Relaxed structures from a DFT study of interstitial O near the interface of SiO2 on Si(110)

They can include metastable forms and reference structures, such as a clean host or a free molecule. Learned potentials proposed many of the starting structures, and made any amorphous part.

A periodic cell (H6O74Si152), relaxed in r2SCAN:
232
Lattice="10.8886 0 0 0 11.5491 0 -0.1241 0.8352 31.0585" pbc="T T T"
Si 1.529 4.087 0.534
Si 1.511 0.317 0.602
Si 7.929 2.159 0.626
Si 7.962 6.079 0.633
Si 2.864 6.043 0.68
Si 1.437 7.898 0.666
Si 2.728 9.866 0.701
Si 6.632 0.208 0.839
Si 2.917 2.196 0.771
Si 6.672 4.132 0.843
Si 8.079 9.931 0.801
Si 6.697 8.037 0.852
Si 9.501 2.196 2.432
Si 0.029 4.111 2.432
Si 9.518 6.035 2.446
Si 0.013 0.295 2.481
Si -0.007 7.954 2.546
Si 9.542 9.905 2.62
Si 4.066 6.041 2.7
Si 3.992 9.881 2.691
Si 5.346 0.246 2.767
Si 4.053 2.204 2.795
Si 5.397 4.119 2.777
Si 5.384 7.992 2.769
Si 8.178 2.192 4.448
Si 1.286 0.277 4.5
Si 1.28 4.123 4.477
Si 8.183 6.037 4.454
Si 1.29 7.96 4.53
Si 6.812 0.266 4.58
Si 2.628 2.201 4.619
Si 6.828 4.117 4.595
Si 2.647 6.04 4.56
Si 6.821 7.965 4.599
Si 2.629 9.893 4.575
Si 8.175 9.895 4.556
Si 9.487 2.191 6.418
Si 10.839 4.12 6.431
Si 9.485 6.045 6.428
Si 5.411 0.272 6.479
Si 10.843 0.269 6.451
Si 4.042 2.197 6.499
Si 5.418 4.117 6.485
Si 4.043 6.038 6.468
Si 5.412 7.964 6.491
Si 10.843 7.963 6.47
Si 4.043 9.893 6.467
Si 9.494 9.892 6.494
Si 1.325 0.265 8.379
Si 6.753 0.27 8.406
Si 2.683 2.193 8.416
Si 8.119 2.192 8.351
Si 1.319 4.116 8.368
Si 6.758 4.116 8.406
Si 2.687 6.039 8.397
Si 8.113 6.044 8.356
Si 1.327 7.965 8.391
Si 6.751 7.966 8.424
Si 2.69 9.89 8.4
Si 8.111 9.893 8.404
Si 4.032 2.194 10.345
Si 9.476 2.188 10.279
Si 5.4 4.116 10.327
Si 10.836 4.116 10.294
Si 4.036 6.039 10.332
Si 9.481 6.043 10.275
Si 10.839 7.97 10.312
Si 4.037 9.889 10.337
Si 9.473 9.89 10.323
Si 5.394 11.817 10.329
Si 10.84 11.813 10.303
Si 5.397 7.965 10.356
Si 8.126 2.179 12.214
Si 1.291 4.124 12.239
Si 6.768 4.115 12.236
Si 2.655 6.047 12.244
Si 8.13 6.04 12.202
Si 1.3 7.973 12.249
Si 1.303 11.813 12.239
Si 6.752 11.813 12.248
Si 2.65 2.201 12.255
Si 6.759 7.952 12.286
Si 2.664 9.889 12.257
Si 8.119 9.886 12.259
Si 9.473 2.175 14.14
Si 5.375 4.135 14.135
Si 9.485 6.063 14.124
Si 5.346 11.824 14.143
Si 4.017 2.216 14.168
Si 10.809 4.104 14.162
Si 3.989 6.038 14.185
Si -0.036 7.975 14.197
Si 5.38 7.954 14.218
Si 4.044 9.871 14.172
Si 9.481 9.893 14.187
Si -0.029 11.812 14.181
Si 8.108 2.187 16.04
Si 6.769 4.12 16.007
Si 8.069 6.097 15.989
Si 1.447 11.752 16.038
Si 6.702 11.858 16.033
Si 2.732 2.179 16.144
Si 1.228 4.013 16.123
Si 2.607 5.958 16.117
Si 1.324 7.962 16.145
Si 2.755 9.823 16.139
Si 8.05 9.946 16.06
Si 6.686 8.004 16.193
Si 9.484 6.355 17.821
Si 5.527 4.113 17.989
Si 4.015 5.937 18.012
Si 10.771 8.237 18.004
Si 9.4 10.157 17.951
Si 0.217 11.76 17.996
Si 5.43 11.774 18.018
O 10.624 1.771 18.131
Si 4.148 2.196 18.064
Si 10.805 4.441 18.053
Si 5.278 7.902 18.161
Si 4.023 9.922 18.164
Si 8.947 1.923 18.291
O 9.275 3.697 18.631
O 6.667 4.139 19.225
O 8.522 6.106 19.186
H 3.27 2.243 19.273
O 0.888 4.375 19.367
O 3.085 5.872 19.373
O 8.53 10.114 19.353
O 1.018 11.423 19.367
O 6.316 11.632 19.398
Si 8.167 4.585 19.577
O 6.044 7.638 19.615
O 3.248 10.148 19.62
Si 1.852 5.34 20.258
Si 0.29 7.993 20.319
Si 7.417 10.842 20.268
Si 1.897 10.573 20.418
O 0.977 6.589 20.773
H 9.838 8.049 20.925
O 1.157 9.227 20.906
O 8.573 4.235 21.074
Si 6.106 8.169 21.134
O 6.708 9.665 21.129
O 8.07 11.882 21.318
O 2.404 4.521 21.521
O 2.049 11.461 21.745
O 4.628 8.225 21.812
O 6.978 7.176 22.099
O 4.914 4.004 22.3
O 3.09 2.12 22.407
Si 3.328 3.709 22.541
Si 8.818 4.638 22.617
O 6.566 2.014 22.747
Si 7.669 0.84 22.795
O 9.237 6.203 22.776
Si 2.094 0.975 22.958
O 9.998 3.728 23.209
Si 6.083 3.45 23.293
Si 8.108 7.266 23.275
O 0.685 1.652 23.392
O 7.392 4.399 23.363
Si 4.445 8.342 23.416
O 8.409 8.861 23.462
O 8.989 1.323 23.564
O 7.004 11.174 23.594
O 3.206 9.289 23.79
Si 10.209 2.295 23.946
O 4.121 6.864 24.015
O 2.959 4.078 24.082
O 5.821 8.922 24.058
Si 7.226 9.716 24.211
O 2.677 11.789 24.282
H 0.374 9.207 24.61
O 0.784 10.074 24.637
O 5.408 3.368 24.776
O 7.832 6.806 24.824
Si 2.382 10.273 24.78
Si 3.953 3.822 25.347
O 10.145 2.54 25.554
Si 3.617 6.702 25.551
O 2.011 6.95 25.641
O 7.598 9.928 25.77
O 10.291 7.147 25.903
O 9.076 4.867 26.122
O 4.029 5.245 26.125
Si 8.814 6.461 26.07
H 6.671 0.715 26.273
O 3.358 2.672 26.3
O 2.864 10.034 26.313
O 4.372 7.859 26.374
Si 9.479 3.424 26.737
Si 0.806 7.027 26.714
Si 6.775 10.901 26.792
O 5.315 10.28 26.996
Si 4.073 9.283 27.083
O 8.143 2.783 27.407
O 8.135 7.031 27.418
O 1.405 1.302 27.546
Si 2.688 2.271 27.706
O 0.872 5.749 27.671
O 1.011 8.299 27.674
O 10.497 3.561 27.991
O 7.495 10.906 28.239
O 9.891 12.037 28.339
O 2.204 3.626 28.46
O 9.692 9.438 28.497
O 3.751 1.465 28.627
Si 0.814 4.443 28.596
O 3.847 8.886 28.639
O 7.379 4.942 28.695
Si 0.573 12.125 28.727
Si 7.459 3.344 28.768
Si 7.414 6.542 28.774
Si 0.366 9.183 28.845
O 5.937 2.825 28.852
O 5.905 7.132 28.857
O 1.132 10.612 28.903
Si 8.95 10.826 28.885
Si 4.759 7.983 29.634
Si 4.812 2.044 29.698
O 8.308 2.909 30.092
O 0.579 4.839 30.147
O 8.293 6.974 30.08
O 0.711 1.339 30.152
O 0.481 8.508 30.307
O 3.768 6.983 30.438
O 8.871 10.905 30.493
O 5.53 0.879 30.556
O 5.52 8.989 30.64
H 3.546 10.698 30.618
O 4.011 3.027 30.704
H 5.592 5.025 30.767

A periodic cell (H6O74Si152, charge +2), relaxed in r2SCAN:
232
Lattice="10.8886 0 0 0 11.5491 0 -0.1241 0.8352 31.0585" pbc="T T T"
Si 1.528 4.089 0.517
Si 1.511 0.312 0.583
Si 7.938 2.149 0.609
Si 7.967 6.076 0.618
Si 1.442 7.895 0.643
Si 2.877 6.035 0.663
Si 2.739 9.858 0.678
Si 6.63 0.205 0.824
Si 2.922 2.191 0.754
Si 6.676 4.13 0.826
Si 6.691 8.038 0.835
Si 8.086 9.924 0.783
Si 9.51 2.193 2.415
Si 0.041 4.102 2.418
Si 9.525 6.035 2.432
Si 0.028 0.282 2.47
Si 0.009 7.944 2.533
Si 9.548 9.902 2.606
Si 4.075 6.042 2.686
Si 3.995 9.878 2.673
Si 5.355 0.233 2.757
Si 4.057 2.201 2.781
Si 5.41 4.106 2.76
Si 5.398 7.982 2.763
Si 8.195 2.178 4.425
Si 8.201 6.027 4.436
Si 1.299 0.273 4.485
Si 1.294 4.121 4.457
Si 2.667 6.027 4.549
Si 1.301 7.958 4.518
Si 8.194 9.883 4.544
Si 6.821 0.264 4.569
Si 2.648 2.187 4.611
Si 6.84 4.117 4.578
Si 6.833 7.964 4.592
Si 2.65 9.877 4.568
Si -0.021 0.253 6.438
Si 9.505 2.19 6.397
Si -0.025 4.106 6.412
Si 9.503 6.043 6.411
Si 5.435 0.257 6.476
Si 4.059 2.194 6.493
Si 5.44 4.103 6.464
Si 4.059 6.037 6.462
Si -0.022 7.949 6.463
Si 5.436 7.95 6.487
Si 4.059 9.89 6.464
Si 9.509 9.89 6.484
Si 8.151 2.176 8.333
Si 8.146 6.029 8.34
Si 1.342 0.265 8.371
Si 6.777 0.266 8.402
Si 2.708 2.179 8.413
Si 1.336 4.116 8.354
Si 6.78 4.114 8.381
Si 2.71 6.028 8.392
Si 1.344 7.967 8.392
Si 6.774 7.963 8.42
Si 2.716 9.877 8.4
Si 8.144 9.875 8.401
Si 4.052 2.188 10.346
Si 9.504 2.183 10.263
Si -0.02 4.104 10.283
Si 5.42 4.103 10.287
Si 4.056 6.043 10.333
Si 9.505 6.048 10.268
Si -0.009 7.956 10.325
Si 4.063 9.89 10.341
Si 9.5 9.886 10.326
Si -0.014 11.795 10.302
Si 5.427 11.803 10.33
Si 5.428 7.952 10.352
Si 8.145 2.17 12.184
Si 1.336 4.12 12.218
Si 6.79 4.118 12.182
Si 8.147 6.042 12.183
Si 1.336 11.795 12.239
Si 2.687 2.171 12.268
Si 2.702 6.033 12.261
Si 1.343 7.976 12.271
Si 6.77 7.974 12.295
Si 2.718 9.878 12.274
Si 8.152 9.877 12.258
Si 6.771 11.806 12.26
Si 9.553 2.163 14.061
Si -0.014 4.104 14.139
Si 5.41 4.093 14.066
Si 9.536 6.068 14.079
Si 4.047 2.184 14.192
Si 4.06 6.047 14.197
Si 0 7.973 14.21
Si 5.394 7.969 14.228
Si 9.48 9.881 14.205
Si -0.004 11.78 14.173
Si 5.399 11.805 14.184
Si 4.011 9.892 14.258
Si 6.911 4.082 15.843
Si 8.109 6.074 15.909
Si 8.258 2.153 15.978
Si 1.401 4.1 16.029
Si 2.708 6.026 16.129
Si 8.029 9.889 16.076
Si 1.3 11.851 16.142
Si 6.751 11.869 16.099
Si 2.753 2.168 16.164
Si 1.267 7.936 16.223
Si 6.672 7.961 16.212
Si 2.634 9.879 16.212
O 5.995 4.065 17.181
Si 9.397 5.918 17.83
Si 0.097 4.183 17.939
Si 9.552 2.318 17.967
Si 9.369 9.946 17.975
Si 10.608 7.929 18.063
Si 5.417 11.8 18.059
Si 10.79 11.805 18.074
Si 3.926 2.076 18.241
Si 3.871 6.031 18.199
Si 5.263 7.911 18.205
Si 3.963 9.953 18.189
Si 5.135 4.068 18.553
O 8.371 2.74 19.046
O 8.322 5.48 19.006
H 2.897 1.786 19.275
O 0.95 4.351 19.349
O 2.777 6.255 19.406
O 8.489 10.09 19.359
O 0.796 11.547 19.426
O 6.394 11.707 19.372
O 6.104 7.693 19.613
O 3.077 10.24 19.555
O 6.226 4.083 19.775
Si 7.85 4.112 19.753
Si 1.73 5.413 20.312
Si 7.412 10.852 20.291
Si 0.138 7.944 20.381
Si 1.727 10.623 20.389
O 1.025 9.229 20.81
O 0.732 6.524 20.928
H 9.68 8.094 20.961
O 6.649 9.715 21.144
O 8.535 4.13 21.193
Si 6.095 8.195 21.15
O 8.097 11.899 21.308
O 2.466 4.599 21.48
O 1.945 11.457 21.738
O 4.602 8.232 21.787
O 6.959 7.203 22.108
O 3.025 2.143 22.327
O 4.897 4.007 22.342
Si 3.307 3.723 22.53
O 6.569 2.033 22.724
Si 8.789 4.629 22.696
Si 7.679 0.867 22.789
O 9.197 6.202 22.791
Si 2.062 0.992 22.934
Si 6.067 3.444 23.326
O 10.004 3.776 23.305
Si 8.088 7.278 23.289
O 0.676 1.675 23.412
Si 4.42 8.357 23.397
O 7.365 4.402 23.459
O 8.39 8.874 23.461
O 8.988 1.358 23.564
O 7.012 11.197 23.58
O 3.169 9.289 23.765
Si 10.208 2.315 23.979
O 4.115 6.875 23.998
O 5.791 8.959 24.03
O 2.918 4.054 24.075
Si 7.205 9.737 24.201
O 2.69 11.804 24.237
H 0.342 9.267 24.638
O 0.769 10.126 24.623
O 5.368 3.316 24.794
O 7.814 6.829 24.84
Si 2.371 10.296 24.754
Si 3.919 3.812 25.34
Si 3.612 6.704 25.532
O 10.147 2.518 25.592
O 2.006 6.95 25.625
O 7.568 9.94 25.764
O 10.287 7.148 25.901
O 9.07 4.87 26.126
O 4.018 5.244 26.099
Si 8.811 6.465 26.066
H 6.657 0.73 26.295
O 3.314 2.682 26.31
O 2.854 10.045 26.288
O 4.361 7.861 26.365
Si 9.472 3.428 26.743
Si 0.806 7.023 26.699
Si 6.753 10.908 26.792
O 5.293 10.292 27.006
Si 4.055 9.289 27.064
O 8.131 2.788 27.405
O 8.143 7.032 27.423
O 1.389 1.297 27.555
Si 2.666 2.271 27.715
O 0.88 5.749 27.667
O 1.013 8.295 27.665
O 10.475 3.573 28.011
O 7.478 10.887 28.242
O 9.876 12.025 28.331
O 2.185 3.614 28.497
O 9.685 9.421 28.5
O 3.735 1.464 28.635
Si 0.803 4.449 28.594
O 3.832 8.887 28.627
O 7.375 4.946 28.724
Si 0.554 12.114 28.722
Si 7.454 3.347 28.76
Si 7.415 6.546 28.766
Si 0.362 9.171 28.832
O 5.936 2.823 28.858
O 5.907 7.137 28.854
O 1.119 10.604 28.919
Si 8.939 10.811 28.868
Si 4.752 7.986 29.609
Si 4.809 2.038 29.687
O 8.31 2.904 30.086
O 8.293 6.987 30.078
O 0.684 1.324 30.158
O 0.567 4.854 30.15
O 0.485 8.489 30.299
O 3.77 6.978 30.425
O 8.871 10.901 30.485
O 5.524 0.87 30.553
O 5.504 8.983 30.641
H 3.564 10.704 30.602
O 4.028 3.025 30.711
H 5.588 5.012 30.759

A periodic cell (H6O74Si152, charge +2), relaxed in r2SCAN:
232
Lattice="10.8886 0 0 0 11.5491 0 -0.1241 0.8352 31.0585" pbc="T T T"
Si 1.501 4.092 0.499
Si 1.484 0.315 0.575
Si 7.915 2.148 0.579
Si 7.944 6.068 0.618
Si 1.415 7.896 0.648
Si 2.901 2.194 0.728
Si 2.852 6.038 0.65
Si 2.709 9.86 0.672
Si 6.612 0.201 0.806
Si 6.648 4.125 0.816
Si 6.674 8.033 0.843
Si 8.066 9.918 0.784
Si 9.482 2.198 2.388
Si 0.016 4.104 2.404
Si 9.498 6.036 2.43
Si 0.003 0.289 2.464
Si 10.868 7.946 2.532
Si 9.525 9.908 2.604
Si 5.326 0.237 2.735
Si 4.047 6.042 2.674
Si 3.966 9.881 2.664
Si 4.025 2.204 2.762
Si 5.381 4.106 2.75
Si 5.367 7.984 2.761
Si 8.163 2.183 4.396
Si 1.262 4.126 4.443
Si 8.168 6.03 4.432
Si 1.268 0.279 4.479
Si 6.788 0.269 4.548
Si 2.635 6.031 4.533
Si 1.27 7.962 4.512
Si 8.161 9.889 4.534
Si 2.616 2.192 4.594
Si 6.806 4.12 4.57
Si 6.802 7.969 4.587
Si 2.617 9.882 4.558
Si 10.831 0.258 6.431
Si 9.469 2.195 6.361
Si 10.827 4.112 6.396
Si 4.025 6.043 6.442
Si 9.465 6.048 6.407
Si 5.398 0.263 6.452
Si 4.024 2.201 6.472
Si 5.405 4.11 6.461
Si 5.4 7.957 6.479
Si 10.829 7.954 6.453
Si 4.022 9.896 6.453
Si 9.474 9.895 6.473
Si 8.108 2.182 8.29
Si 1.3 4.125 8.334
Si 8.105 6.034 8.34
Si 1.305 0.272 8.363
Si 6.737 0.27 8.374
Si 2.671 2.187 8.39
Si 6.74 4.121 8.383
Si 2.673 6.036 8.368
Si 1.302 7.97 8.378
Si 6.734 7.971 8.414
Si 2.674 9.881 8.39
Si 8.105 9.882 8.388
Si 9.471 2.194 10.196
Si 4.016 2.196 10.315
Si 5.379 4.115 10.303
Si 10.832 4.114 10.264
Si 9.459 6.049 10.269
Si 4.013 6.052 10.306
Si 5.387 7.96 10.348
Si 10.832 7.956 10.31
Si 4.007 9.892 10.335
Si 9.466 9.893 10.307
Si 5.378 11.8 10.298
Si 10.837 11.803 10.299
Si 8.084 2.181 12.084
Si 2.646 2.181 12.229
Si 1.291 4.127 12.205
Si 6.738 4.13 12.213
Si 2.66 6.045 12.229
Si 8.113 6.041 12.202
Si 8.126 9.881 12.242
Si 6.736 11.801 12.205
Si 1.28 7.968 12.257
Si 6.744 7.981 12.281
Si 2.65 9.871 12.272
Si 1.285 11.813 12.25
Si 9.444 2.193 13.956
Si 4.019 2.18 14.128
Si 5.354 4.115 14.124
Si 10.82 4.101 14.128
Si 4.032 6.076 14.147
Si 9.473 6.055 14.124
Si 5.336 11.777 14.105
Si -0.043 7.964 14.216
Si 5.406 7.977 14.235
Si 3.973 9.87 14.232
Si 9.474 9.894 14.178
Si 10.822 11.821 14.191
Si 7.992 2.17 15.775
Si 1.402 4.096 15.981
Si 6.7 4.126 16.035
Si 8.095 6.02 16.016
Si 6.676 11.796 16.001
Si 2.734 2.151 16.081
Si 2.688 6.046 16.068
Si 8.096 9.918 16.08
Si 1.272 7.962 16.2
Si 6.75 7.984 16.2
Si 2.646 9.892 16.22
Si 1.28 11.847 16.15
O 9.189 2.051 16.872
Si 9.514 5.932 17.875
Si 4.082 2.165 18.022
Si 5.422 4.089 18.03
Si 0.265 4.229 17.987
Si 4.045 6.01 18.003
Si 9.425 9.986 18.018
Si 5.437 11.787 18.004
Si 10.685 7.967 18.079
Si 5.35 7.927 18.151
Si 4.027 9.93 18.194
Si 0.054 11.781 18.201
Si 9.877 2.326 18.315
H 3.179 2.151 19.211
O 8.568 5.515 19.161
O 8.675 2.778 19.317
O 1.218 4.422 19.312
O 6.455 11.728 19.292
O 6.384 4.068 19.368
O 3.188 6.12 19.403
O 8.509 10.069 19.383
O 1.074 11.473 19.428
O 6.118 7.662 19.597
O 3.277 10.138 19.653
Si 7.942 4.154 19.787
Si 2.035 5.419 20.291
Si 7.407 10.856 20.27
Si 0.319 7.927 20.389
Si 1.927 10.573 20.461
O 1.059 6.562 20.871
O 1.147 9.228 20.878
H 9.873 7.971 21.01
Si 6.115 8.181 21.132
O 6.605 9.726 21.096
O 8.072 11.898 21.302
O 8.164 4.23 21.352
O 2.65 4.576 21.498
O 4.639 8.175 21.806
O 2.109 11.448 21.786
O 7.035 7.223 22.079
O 3.178 2.132 22.387
O 5.055 4.004 22.442
Si 3.458 3.715 22.573
Si 7.745 0.825 22.819
Si 8.754 4.61 22.79
O 6.673 2.021 22.864
O 9.227 6.167 22.858
Si 2.183 0.999 22.974
O 10.015 3.69 23.169
Si 8.129 7.287 23.292
O 0.787 1.697 23.414
Si 4.465 8.325 23.414
O 9.119 1.232 23.533
Si 6.159 3.414 23.485
O 8.451 8.878 23.463
O 7.055 11.161 23.596
O 7.458 4.348 23.743
O 3.232 9.284 23.779
Si 10.272 2.279 23.934
O 4.141 6.854 24.028
O 5.847 8.916 24.031
O 2.993 4.066 24.091
Si 7.251 9.707 24.219
O 2.763 11.8 24.292
H 0.372 9.28 24.56
O 0.811 10.133 24.569
O 7.821 6.87 24.849
Si 2.409 10.284 24.757
O 5.385 3.267 24.911
Si 3.931 3.806 25.395
O 10.149 2.553 25.537
Si 3.625 6.696 25.559
O 2.02 6.953 25.639
O 7.593 9.909 25.787
O 10.295 7.177 25.91
O 9.099 4.899 26.119
Si 8.819 6.491 26.071
O 4.024 5.241 26.15
H 6.707 0.715 26.291
O 3.262 2.686 26.33
O 2.833 10.014 26.303
O 4.378 7.857 26.385
Si 9.471 3.441 26.707
Si 0.813 7.025 26.706
Si 6.761 10.891 26.79
O 5.282 10.308 26.96
Si 4.059 9.289 27.065
O 8.122 2.806 27.362
O 8.142 7.039 27.43
O 1.353 1.287 27.562
Si 2.628 2.258 27.734
O 0.877 5.732 27.652
O 1.02 8.28 27.693
O 10.464 3.56 27.988
O 7.448 10.852 28.259
O 9.839 12.008 28.328
O 2.155 3.595 28.531
O 9.669 9.403 28.492
O 3.706 1.448 28.638
Si 0.778 4.442 28.59
O 3.842 8.912 28.632
Si 7.434 3.346 28.723
O 7.342 4.945 28.7
Si 0.515 12.104 28.727
O 5.918 2.807 28.82
Si 7.402 6.544 28.763
Si 0.344 9.161 28.841
O 5.898 7.146 28.859
O 1.089 10.6 28.93
Si 8.915 10.785 28.872
Si 4.743 7.993 29.612
Si 4.797 2.031 29.669
O 8.283 2.904 30.054
O 0.525 4.862 30.14
O 8.278 6.97 30.08
O 0.637 1.321 30.16
O 0.449 8.486 30.31
O 3.747 6.988 30.414
O 5.515 0.863 30.531
O 8.859 10.874 30.488
H 3.537 10.705 30.598
O 4.023 3.019 30.701
H 5.562 5.023 30.748
O 5.487 8.986 30.652

A periodic cell (H6O74Si152, charge +1, net moment 1 μB), relaxed in r2SCAN:
232
Lattice="10.8886 0 0 0 11.5491 0 -0.1241 0.8352 31.0585" pbc="T T T"
Si 1.527 4.093 0.526
Si 1.508 0.314 0.594
Si 7.931 2.155 0.619
Si 7.962 6.08 0.626
Si 2.87 6.042 0.671
Si 1.439 7.897 0.653
Si 2.732 9.864 0.688
Si 6.63 0.207 0.831
Si 2.914 2.196 0.763
Si 6.673 4.131 0.834
Si 6.69 8.038 0.841
Si 8.078 9.927 0.792
Si 9.508 2.195 2.421
Si 0.035 4.108 2.425
Si 9.523 6.036 2.436
Si 0.021 0.288 2.477
Si 0.002 7.95 2.538
Si 9.545 9.903 2.611
Si 4.073 6.042 2.692
Si 3.995 9.879 2.68
Si 5.351 0.24 2.761
Si 4.056 2.202 2.787
Si 5.404 4.112 2.766
Si 5.391 7.988 2.766
Si 8.19 2.184 4.434
Si 8.196 6.032 4.441
Si 1.296 0.275 4.491
Si 1.291 4.122 4.464
Si 1.3 7.959 4.521
Si 8.188 9.888 4.548
Si 6.82 0.265 4.572
Si 2.642 2.193 4.615
Si 6.838 4.117 4.58
Si 2.661 6.034 4.553
Si 6.831 7.965 4.593
Si 2.644 9.884 4.571
Si -0.027 0.259 6.443
Si 9.503 2.189 6.402
Si 10.858 4.112 6.417
Si 9.501 6.043 6.413
Si 5.43 0.263 6.477
Si 4.057 2.195 6.494
Si 5.436 4.109 6.467
Si 4.057 6.037 6.462
Si -0.026 7.955 6.465
Si 5.431 7.956 6.487
Si 4.057 9.891 6.464
Si 9.508 9.89 6.486
Si 8.145 2.182 8.336
Si 8.14 6.035 8.342
Si 1.343 0.263 8.372
Si 6.776 0.266 8.402
Si 2.704 2.184 8.414
Si 1.336 4.115 8.356
Si 6.779 4.114 8.381
Si 2.707 6.032 8.393
Si 1.344 7.965 8.389
Si 6.772 7.963 8.418
Si 2.713 9.882 8.4
Si 8.139 9.88 8.401
Si 4.053 2.187 10.345
Si 9.504 2.182 10.262
Si -0.025 4.109 10.283
Si 5.418 4.107 10.289
Si 4.056 6.041 10.33
Si 9.504 6.048 10.265
Si -0.011 7.96 10.321
Si 4.064 9.888 10.337
Si 9.501 9.884 10.322
Si -0.018 11.799 10.3
Si 5.424 11.807 10.329
Si 5.426 7.956 10.35
Si 8.143 2.171 12.183
Si 1.335 4.118 12.216
Si 6.793 4.115 12.18
Si 8.148 6.044 12.184
Si 1.337 11.792 12.234
Si 2.683 2.175 12.265
Si 2.7 6.036 12.259
Si 1.343 7.975 12.265
Si 6.772 7.971 12.29
Si 2.715 9.882 12.268
Si 8.151 9.878 12.254
Si 6.774 11.801 12.255
Si 9.557 2.159 14.057
Si -0.014 4.105 14.137
Si 5.411 4.093 14.066
Si 9.539 6.065 14.075
Si 4.05 2.179 14.184
Si 4.062 6.043 14.189
Si -0.001 7.974 14.205
Si 5.393 7.971 14.225
Si 4.014 9.889 14.249
Si 9.482 9.877 14.199
Si -0.005 11.78 14.167
Si 5.398 11.807 14.177
Si 6.916 4.08 15.837
Si 8.115 6.073 15.909
Si 8.258 2.151 15.972
Si 1.405 4.094 16.025
Si 2.709 6.025 16.122
Si 8.03 9.89 16.072
Si 1.304 11.847 16.137
Si 6.753 11.864 16.091
Si 2.754 2.168 16.156
Si 1.271 7.932 16.213
Si 6.675 7.956 16.204
Si 2.635 9.877 16.204
O 6.013 4.068 17.186
Si 9.403 5.913 17.826
Si 0.097 4.182 17.932
Si 9.555 2.315 17.959
Si 9.372 9.942 17.967
Si 5.418 11.797 18.049
Si 10.612 7.928 18.057
Si 10.789 11.802 18.065
Si 3.934 2.074 18.231
Si 3.874 6.027 18.19
Si 5.264 7.909 18.196
Si 3.965 9.95 18.18
Si 5.139 4.068 18.547
O 8.376 2.737 19.045
O 8.328 5.48 19.011
H 2.908 1.789 19.272
O 0.95 4.344 19.349
O 2.784 6.246 19.404
O 8.495 10.089 19.357
O 0.793 11.545 19.424
O 6.39 11.7 19.37
O 6.102 7.689 19.611
O 3.082 10.243 19.553
Si 7.851 4.109 19.746
O 6.228 4.08 19.776
Si 1.73 5.409 20.304
Si 7.413 10.848 20.283
Si 0.144 7.941 20.368
Si 1.727 10.621 20.38
O 1.032 9.225 20.808
O 0.737 6.522 20.925
H 9.69 8.091 20.958
Si 6.097 8.193 21.145
O 6.655 9.71 21.144
O 8.529 4.122 21.193
O 8.092 11.896 21.307
O 2.461 4.597 21.481
O 1.94 11.454 21.736
O 4.605 8.233 21.788
O 6.957 7.201 22.11
O 3.019 2.141 22.331
O 4.892 4.003 22.344
Si 3.301 3.721 22.528
O 6.561 2.027 22.729
Si 8.784 4.624 22.693
Si 7.675 0.862 22.786
O 9.194 6.196 22.792
Si 2.055 0.988 22.93
Si 6.061 3.44 23.327
O 9.998 3.771 23.307
Si 8.086 7.275 23.288
O 0.669 1.67 23.415
Si 4.422 8.355 23.396
O 7.361 4.397 23.46
O 8.391 8.87 23.462
O 8.981 1.355 23.565
O 7.01 11.192 23.58
O 3.173 9.289 23.766
Si 10.201 2.312 23.982
O 4.111 6.875 23.998
O 5.793 8.954 24.035
O 2.913 4.053 24.074
Si 7.207 9.733 24.201
O 2.685 11.801 24.235
H 0.345 9.258 24.64
O 0.769 10.118 24.623
O 5.362 3.316 24.795
O 7.812 6.827 24.841
Si 2.372 10.293 24.755
Si 3.912 3.81 25.34
Si 3.606 6.705 25.532
O 10.139 2.517 25.595
O 2 6.954 25.626
O 7.573 9.938 25.763
O 10.283 7.148 25.904
O 9.066 4.869 26.129
O 4.01 5.243 26.098
Si 8.806 6.465 26.071
H 6.66 0.727 26.292
O 3.307 2.681 26.31
O 2.855 10.045 26.289
O 4.358 7.861 26.365
Si 9.467 3.428 26.749
Si 0.802 7.026 26.704
Si 6.757 10.905 26.792
O 5.296 10.289 26.997
Si 4.056 9.288 27.066
O 8.127 2.788 27.411
O 8.137 7.034 27.425
O 1.384 1.301 27.559
Si 2.662 2.273 27.72
O 0.877 5.749 27.666
O 1.01 8.298 27.667
O 10.474 3.576 28.013
O 7.479 10.887 28.241
O 9.873 12.028 28.338
O 2.183 3.619 28.493
O 9.685 9.425 28.498
O 3.734 1.467 28.634
Si 0.801 4.453 28.601
O 3.834 8.89 28.628
O 7.37 4.947 28.715
Si 0.552 12.117 28.73
Si 7.448 3.349 28.768
Si 7.41 6.547 28.772
Si 0.361 9.175 28.838
O 5.928 2.828 28.857
O 5.902 7.14 28.854
O 1.119 10.607 28.913
Si 8.938 10.811 28.877
Si 4.75 7.989 29.618
Si 4.804 2.042 29.694
O 8.303 2.907 30.09
O 8.29 6.984 30.08
O 0.685 1.328 30.162
O 0.567 4.86 30.153
O 0.482 8.496 30.302
O 3.765 6.984 30.428
O 8.866 10.894 30.489
O 5.524 0.877 30.555
O 5.506 8.989 30.64
H 3.553 10.703 30.609
O 4.016 3.028 30.711
H 5.589 5.021 30.762
